Relaxed surfaces of BiNa2KO4 (C2/m)

Miller indices refer to the conventional cell with roughly a = 11.7 Å, b = 13.5 Å, c = 6.1 Å, beta = 110.0°. A slab's termination, or an adsorbate's site, needn't be the most stable one. Unless it was free, the lattice is the bulk crystal's, which may come from another functional.

A (241) slab (20 Bi, 20 K, 40 Na and 80 O atoms), relaxed in r2SCAN+rVV10:
160
Lattice="9.6924 0 0 0.8267 19.4939 0 0 0 25.9479" pbc="T T F"
K 6.113 9.551 7.209
K 1.044 4.504 7.488
K 6.439 18.776 7.689
O 8.175 3.935 7.777
O 3.636 9.488 7.849
K 1.724 14.246 7.793
O 0.47 1.754 7.975
Na 5.916 4.693 8.006
Bi 1.797 19.031 7.972
O 3.84 19.304 7.966
O 6.07 1.872 8.056
Na 3.759 2.074 8.128
Na 3.655 7.078 8.065
O 6.09 7.05 8.083
Na 1.327 9.446 8.117
O 8.601 9.835 8.069
O 8.544 13.929 8.136
O 4.375 14.057 8.064
O 6.579 16.183 8.126
Bi 8.082 1.978 8.197
Na 8.433 7.501 8.237
O 3.51 4.366 8.343
O 1.123 11.831 8.323
O 6.608 12.038 8.3
Na 8.907 16.441 8.31
Na 4.158 16.472 8.283
O 9.034 19.224 8.316
O 1.126 6.97 8.355
Na 3.737 11.766 8.433
Bi 6.375 14.166 8.452
O 1.734 16.843 8.47
Bi 8.789 11.787 8.572
O 1.528 19.1 10.157
O 8.244 1.818 10.288
K 8.272 4.597 10.3
Na 1.073 2.157 10.432
Bi 3.607 4.58 10.364
O 5.644 4.712 10.399
Bi 1.129 7.083 10.389
Na 6.258 7.102 10.364
K 3.866 9.269 10.384
O 6.949 18.954 10.44
Na 5.876 2.121 10.536
O 3.328 6.689 10.48
O 1.285 9.107 10.506
O 6.321 14.266 10.455
O 1.685 14.61 10.489
O 9.314 16.997 10.541
Bi 8.966 19.096 10.527
K 4.402 19.259 10.452
O 1.367 4.638 10.637
O 8.761 7.078 10.567
O 8.735 11.774 10.595
Bi 1.843 16.619 10.632
O 3.904 16.717 10.591
O 3.534 2.453 10.715
Na 8.59 9.431 10.708
Na 1.499 11.716 10.68
Na 6.279 11.727 10.705
Na 3.969 14.187 10.658
Na 6.343 16.673 10.678
O 3.881 11.793 10.906
K 8.885 14.357 10.881
O 6.28 9.314 11.08
O 9.051 19.352 12.524
O 3.436 4.539 12.634
O 1.302 6.745 12.568
O 1.731 16.781 12.683
O 1.486 2.504 12.823
O 8.826 4.487 12.799
O 3.569 0.192 12.93
O 5.743 2.239 12.871
Na 8.195 2.226 12.938
Bi 1.159 4.624 12.864
K 6.239 4.778 12.895
Na 6.674 19.261 12.928
K 1.893 19.379 12.947
Bi 3.684 2.221 12.987
Na 3.749 7.062 12.974
Na 8.596 7.062 12.974
Bi 3.815 11.903 12.961
Na 8.996 11.897 13.01
O 3.93 13.931 13.018
K 6.432 14.238 13.001
Na 1.651 14.356 13.02
Na 4.163 16.809 12.974
Na 9.009 16.809 12.974
K 1.26 9.346 13.053
Bi 6.34 9.499 13.084
O 8.365 9.636 13.149
O 6.013 11.619 13.125
O 1.756 11.884 13.077
O 4.063 9.584 13.314
O 6.595 16.836 13.265
O 6.197 7.379 13.38
O 8.967 14.266 13.424
O 1.219 4.809 14.868
O 3.618 2.33 15.042
K 9.133 19.26 15.067
Na 1.219 2.396 15.243
Na 8.601 4.692 15.24
O 3.965 11.671 15.233
Na 6 2.407 15.268
O 6.132 9.485 15.311
Na 1.982 16.944 15.27
Bi 6.483 16.998 15.316
Na 4.356 19.431 15.289
O 8.456 2.349 15.353
O 6.214 5.016 15.442
O 8.43 7.045 15.381
Na 1.623 12.002 15.412
Bi 9.052 14.521 15.421
O 8.704 16.62 15.407
O 4.421 16.9 15.357
O 4.171 7.434 15.468
O 1.855 9.411 15.549
Na 6.425 11.966 15.516
K 3.924 14.358 15.496
O 1.376 14.663 15.508
O 6.641 19.007 15.459
O 2.004 19.351 15.493
K 3.633 4.854 15.564
Na 1.241 7.021 15.584
Bi 6.37 7.041 15.559
Bi 3.892 9.543 15.584
K 8.919 9.526 15.648
O 8.947 12.306 15.66
O 6.797 14.517 15.791
Bi 8.402 2.336 17.376
Na 3.762 2.357 17.515
O 6.592 16.774 17.478
Bi 1.95 19.452 17.496
O 0.89 2.085 17.648
O 6.376 2.292 17.625
O 6.373 7.153 17.593
O 3.988 9.757 17.605
O 8.984 14.393 17.632
Na 9.111 17.176 17.638
Na 8.758 6.623 17.711
Na 4.168 17.145 17.665
O 8.647 0.195 17.812
Na 6.172 4.677 17.831
Na 3.74 12.049 17.82
Bi 9.11 12.145 17.751
O 1.746 17.434 17.822
O 3.124 0.066 17.884
O 8.59 4.288 17.879
Na 3.844 7.046 17.883
O 1.409 7.073 17.865
Na 1.583 9.431 17.942
O 1.429 12.251 17.892
O 7.029 12.369 17.973
O 4.486 14.313 17.982
Bi 6.529 14.586 17.976
O 3.863 4.635 18.099
O 9.016 10.188 18.171
K 6.602 19.372 18.155
K 1.887 14.841 18.259
K 6.455 9.619 18.46
K 1.386 4.573 18.739

A (110) slab (16 Bi, 16 K, 32 Na and 64 O atoms), relaxed in r2SCAN+rVV10:
128
Lattice="9.6924 0 0 -4.2767 11.0608 0 0 0 32.6189" pbc="T T F"
Na 4.625 10.948 7.898
O -2.955 10.611 8.109
O 4.137 5.178 8.167
Na 6.296 5.492 8.194
K 1.565 2.107 8.287
K 3.922 7.606 8.328
O 4.013 2.201 8.937
O 6.647 7.578 8.871
Na 6.254 1.895 9.048
Na -0.65 7.374 8.997
O 8.618 1.68 9.17
O 1.627 7.312 9.314
Bi -2.908 9.433 9.724
Bi 4.071 4.016 9.792
O 4.534 9.721 9.918
O 6.186 3.985 9.989
Na -1.123 3.74 10.15
O 1.857 4.139 10.089
O -0.903 9.325 10.105
Na 1.403 9.358 10.131
O 6.495 0.364 10.761
O -0.507 5.863 10.788
Bi 8.528 0.55 10.902
K 3.767 0.68 10.885
Bi 1.531 6.063 10.898
K 6.574 6.27 11.104
O 1.023 0.43 11.163
O 3.77 5.95 11.193
O -3.196 8.748 11.85
O 3.896 3.207 11.9
Na 1.425 2.722 12.025
Na 4.066 8.254 11.97
O 8.542 2.291 12.147
Na 6.196 2.788 12.117
O 1.55 7.808 12.205
Na -0.823 8.275 12.161
O 4.357 10.617 12.923
O 1.676 5.096 12.961
K 1.542 10.362 13.02
K -1.113 4.832 13.097
Bi -3.055 10.458 13.127
Bi 3.938 4.922 13.173
O -1.035 10.643 13.191
O 5.964 5.086 13.263
O 0.884 1.297 14.053
O 3.619 6.835 14.078
O 6.324 1.532 14.154
O -0.651 7.106 14.197
Na 3.906 1.531 14.333
Bi 8.379 1.507 14.288
Bi 1.416 7.085 14.301
Na 6.592 7.025 14.411
O -3.132 9.346 14.824
O 3.839 3.824 14.878
O -1.164 3.343 15.102
O 1.562 8.945 15.116
Na -0.766 9.35 15.245
K 1.331 3.619 15.328
Na 6.239 3.805 15.272
K 4.078 9.089 15.316
O 8.441 0.485 16.075
O 1.474 6.086 16.106
Na 6.02 0.268 16.213
Na 1.201 0.484 16.295
Na 3.902 5.984 16.324
Na -0.917 6.2 16.406
O 3.629 0.382 16.513
O 6.354 5.983 16.544
Na 8.557 2.663 17.346
K 3.773 2.849 17.291
K -3.252 8.439 17.303
Na 1.592 8.179 17.374
O 6.268 3.125 17.517
O -0.735 8.584 17.503
O 1.264 2.645 17.741
O 3.959 8.183 17.795
Na 3.927 10.504 18.208
Na 1.197 4.937 18.286
Bi 6.416 4.961 18.331
Bi -0.589 10.444 18.318
O 1.477 10.423 18.422
O -1.221 4.936 18.465
O -2.792 10.694 18.541
O 4.22 5.171 18.566
O 8.832 1.382 19.356
Bi 1.165 1.547 19.446
O 1.862 6.886 19.428
K 6.216 1.636 19.522
Bi 3.882 7.071 19.492
K -0.715 7.167 19.599
O 3.427 1.372 19.658
O 6.162 6.912 19.696
O -0.724 9.721 20.413
Na -1.092 3.68 20.502
O 6.254 4.177 20.472
Na 1.649 9.254 20.458
Na 3.678 3.746 20.594
Na -3.239 9.275 20.649
O 1.207 3.262 20.718
O 4.023 8.781 20.769
O 1.334 0.518 21.426
K 8.222 0.198 21.515
O 4.081 6.038 21.456
Bi 3.573 0.405 21.721
K 1.337 5.788 21.734
Bi 6.268 5.919 21.717
O 5.61 0.605 21.831
O -1.391 6.104 21.858
O 3.246 2.329 22.53
Na 6.226 2.728 22.469
Na -0.576 8.171 22.488
O 1.73 8.204 22.514
O 8.609 2.483 22.63
O 5.985 7.808 22.701
Bi 1.032 2.452 22.827
Bi 3.735 8.096 22.895
O -0.801 10.217 23.305
O 6.177 4.788 23.449
Na -1.151 4.573 23.571
Na 1.477 10.155 23.622
O 1.09 4.267 23.682
O 3.873 9.951 23.748
K 3.538 4.361 24.332
K -3.095 9.923 24.291
Na 8.499 0.976 24.425
O 0.967 1.29 24.452
O 3.781 6.918 24.51
Na 5.894 6.581 24.72

A (20-1) slab (12 Bi, 12 K, 24 Na and 48 O atoms), relaxed in r2SCAN+rVV10:
96
Lattice="9.6924 0 0 0.3123 9.6873 0 0 0 30.2746" pbc="T T F"
Bi 3.969 1.807 7.715
K 6.8 3.889 7.737
O 4.254 3.791 7.893
K 3.801 6.298 7.888
O 5.915 1.284 7.965
Na 6.779 8.805 8.003
O 6.392 6.507 8.18
O 2.318 8.231 9.127
O 3.522 1.475 9.806
Na 6.695 1.46 10.134
O 1.529 3.686 10.081
O 9.002 1.554 10.168
Na 4.027 3.997 10.174
Na 1.424 6.376 10.249
Bi 6.717 6.518 10.176
O 1.773 8.997 10.204
Bi 1.372 1.639 10.278
O 8.763 6.409 10.337
O 6.693 8.592 10.301
Na 4.213 8.809 10.335
Na 8.95 4.009 10.436
O 6.605 4.327 10.542
O 4.545 6.415 10.579
Na 9.095 8.851 10.561
O 1.512 1.45 12.281
K 4.046 1.475 12.488
O 6.544 1.997 12.485
O 2.173 6.484 12.506
Na 8.909 1.635 12.728
K 1.587 3.996 12.663
Bi 6.624 4.016 12.681
O 4.382 4.246 12.744
O 6.439 6.241 12.674
Bi 4.201 6.501 12.681
Na 1.913 8.874 12.738
K 6.742 9.086 12.823
O 8.649 4.013 12.901
K 9.257 6.475 12.867
O 4.27 8.529 12.851
O 9.25 8.988 13.093
O 6.318 4.077 14.817
O 4.275 6.186 14.806
Na 1.767 1.711 15.137
Na 6.613 1.711 15.137
O 4.177 1.925 15.066
O 2.074 4.117 15.148
Na 1.923 6.555 15.137
Na 6.77 6.555 15.137
O 1.773 8.993 15.127
Bi 9.407 9.124 15.118
Na 4.25 9.194 15.107
O 9.05 1.497 15.208
Na 9.29 3.916 15.168
Bi 4.132 3.986 15.157
O 9.264 6.924 15.469
O 7.221 9.032 15.457
O 4.289 4.121 17.182
O 9.269 4.58 17.424
K 4.283 6.635 17.408
O 4.89 9.097 17.373
Na 4.318 1.788 17.547
K 6.797 4.024 17.451
Na 1.934 4.236 17.537
O 9.157 8.864 17.53
Bi 9.339 6.609 17.594
O 7.1 6.869 17.601
K 2.26 9.113 17.612
Bi 6.915 9.094 17.594
O 6.683 1.426 17.789
K 9.181 1.948 17.786
O 1.674 6.626 17.768
O 2.022 1.973 17.994
Na 4.445 4.259 19.713
O 8.994 6.695 19.696
O 6.935 8.783 19.733
Na 4.589 9.101 19.839
Na 9.326 4.301 19.94
O 4.776 6.701 19.938
Bi 2.162 1.784 19.997
O 6.846 4.518 19.973
Na 2.423 6.734 20.026
O 4.225 1.868 20.107
Na 6.532 1.963 20.141
O 2.074 4.113 20.071
Bi 6.822 6.592 20.098
Na 9.512 9.113 20.101
O 2.318 9.424 20.194
O 9.704 1.947 20.468
O 1.529 4.879 21.148
O 7.147 6.603 22.095
O 7.312 2.139 22.31
Na 6.76 4.305 22.271
K 9.738 6.812 22.387
O 9.285 9.319 22.382
K 6.739 9.22 22.538
Bi 9.258 1.615 22.559

A (110) slab (24 Bi, 24 K, 48 Na and 96 O atoms), relaxed in r2SCAN+rVV10 with the first 76 atoms held:
192
Lattice="9.6924 0 0 -4.2767 11.0608 0 0 0 41.1483" pbc="T T F"
K 1.352 3.594 15.332
K 4.06 9.125 15.332
O 8.451 0.525 16.107
O 1.466 6.056 16.107
Na 1.198 0.469 16.309
Na 6.044 0.469 16.309
Na -0.941 5.999 16.309
Na 3.906 5.999 16.309
O 3.637 0.412 16.512
O 6.345 5.943 16.512
K 3.752 2.874 17.287
K -3.233 8.404 17.287
Na 8.57 2.66 17.375
Na 1.585 8.191 17.375
O 6.254 3.08 17.485
O -0.731 8.61 17.485
O 1.26 2.641 17.761
O 3.968 8.172 17.761
Bi 6.41 4.924 18.306
Na 1.194 4.954 18.25
Bi -0.574 10.455 18.306
Na 3.902 10.484 18.25
O -1.223 4.903 18.444
O 1.485 10.433 18.444
O 4.194 5.159 18.553
O -2.79 10.689 18.553
O 8.841 1.379 19.403
O 1.857 6.91 19.403
Bi 1.173 1.536 19.462
Bi 3.881 7.067 19.462
K 6.25 1.651 19.558
K -0.735 7.181 19.558
O 3.432 1.367 19.665
O 6.14 6.897 19.665
O 6.232 4.161 20.406
O -0.752 9.691 20.406
Na -1.097 3.703 20.574
Na 3.749 3.703 20.574
Na -3.235 9.233 20.574
Na 1.611 9.233 20.574
O 1.267 3.245 20.742
O 3.974 8.775 20.742
O 1.359 0.509 21.483
O 4.067 6.039 21.483
K 8.234 0.225 21.59
K 1.249 5.755 21.59
Bi 3.618 0.339 21.686
O 5.642 0.496 21.745
Bi 6.326 5.869 21.686
O -1.342 6.026 21.745
O 3.305 2.247 22.595
O 6.013 7.777 22.595
O 8.722 2.503 22.705
O 1.738 8.033 22.705
Bi 1.088 2.481 22.843
Bi 3.796 8.012 22.843
Na 6.305 2.452 22.898
Na -0.68 7.982 22.898
O 6.239 4.764 23.388
O -0.746 10.295 23.388
O 1.245 4.326 23.664
O 3.953 9.856 23.664
Na -1.071 4.745 23.773
Na 1.637 10.276 23.773
K 3.747 4.532 23.862
K -3.237 10.062 23.862
O 1.154 1.463 24.636
O 3.862 6.993 24.636
Na 3.593 1.406 24.839
Na 8.439 1.406 24.839
Na 1.455 6.937 24.839
Na 6.301 6.937 24.839
O 6.033 1.35 25.041
O -0.952 6.88 25.041
K 6.147 3.811 25.816
K -0.837 9.342 25.816
Na 4.618 10.944 7.912
O -2.961 10.609 8.117
O 4.138 5.174 8.162
Na 6.298 5.493 8.191
K 1.566 2.101 8.291
K 3.922 7.604 8.332
O 4.015 2.194 8.936
O 6.642 7.58 8.871
Na -0.65 7.379 8.991
Na 6.255 1.887 9.057
O 8.616 1.674 9.183
O 1.626 7.317 9.307
Bi -2.911 9.431 9.732
Bi 4.072 4.011 9.787
O 4.531 9.719 9.933
O 6.188 3.983 9.984
Na -1.121 3.739 10.14
O 1.859 4.138 10.083
O -0.907 9.322 10.109
Na 1.404 9.354 10.154
O 6.493 0.366 10.785
O -0.506 5.86 10.771
Bi 8.528 0.548 10.918
K 3.767 0.675 10.889
Bi 1.531 6.065 10.889
K 6.573 6.271 11.097
O 1.024 0.428 11.174
O 3.769 5.95 11.187
O 3.897 3.205 11.893
O -3.198 8.745 11.858
Na 1.429 2.723 12.022
Na 4.06 8.249 11.986
Na 6.196 2.784 12.114
O 8.55 2.295 12.158
O 1.547 7.802 12.202
Na -0.82 8.273 12.167
O 4.361 10.624 12.938
O 1.675 5.09 12.957
K -1.118 4.822 13.067
K 1.552 10.368 13.058
Bi -3.057 10.455 13.135
Bi 3.939 4.923 13.165
O -1.036 10.637 13.196
O 5.965 5.084 13.251
O 0.889 1.298 14.065
O 3.618 6.832 14.076
O 6.34 1.557 14.169
O -0.659 7.078 14.188
Na 3.905 1.525 14.334
Bi 8.395 1.532 14.306
Bi 1.409 7.061 14.301
Na 6.587 7.029 14.397
O -3.137 9.349 14.834
O 3.844 3.816 14.864
O -1.15 3.377 15.116
O 1.555 8.912 15.113
Na -0.755 9.34 15.246
Na 6.23 3.803 15.251
Na 1.269 3.603 25.897
Na 3.977 9.126 25.902
O -1.044 4.028 26.032
O 1.667 9.554 26.036
O 3.655 3.589 26.284
O -3.333 9.118 26.314
Bi 6.09 0.345 26.847
Na 0.912 0.377 26.751
Bi -0.896 5.874 26.842
Na 3.594 5.881 26.814
O 8.158 0.328 26.961
O 1.158 5.849 26.98
O 3.881 0.574 27.072
O 6.609 6.108 27.083
O 1.534 2.321 27.898
Bi 3.56 2.483 27.984
O 4.258 7.83 27.952
Bi 6.279 8.012 28.013
K 8.617 2.584 28.081
K 1.671 8.099 28.09
O 5.823 2.315 28.191
O -1.139 7.843 28.21
O 1.675 10.665 28.946
Na 1.303 4.622 29.034
O -1.051 5.111 28.99
Na 4.043 10.193 28.982
Na 6.069 4.682 29.127
Na -0.837 10.217 29.162
O 3.602 4.2 29.255
O -3.272 9.722 29.29
O 3.73 1.456 29.961
O 6.475 6.978 29.974
K 0.926 1.134 30.051
Bi -1.029 6.858 30.23
Bi 5.968 1.34 30.259
K 3.732 6.73 30.259
O 8.004 1.546 30.377
O 1.006 7.039 30.363
Na -1.072 3.666 31.008
Na 1.818 9.112 30.994
O 4.129 9.145 31.039
O 5.64 3.267 31.065
O 1.311 3.423 31.164
O -1.308 8.748 31.216
Bi 3.426 3.395 31.362
Bi 6.133 9.036 31.417
O 5.873 0.089 31.842
O -1.117 5.731 31.965
Na 1.243 5.519 32.091
Na 8.149 0.027 32.157
O 3.484 5.212 32.212
O -3.42 10.887 32.278
K -0.7 10.863 32.817
K 5.933 5.304 32.858
Na 1.201 1.913 32.957
O 3.361 2.232 32.986
O 6.183 7.857 33.031
Na -1.396 7.523 33.236
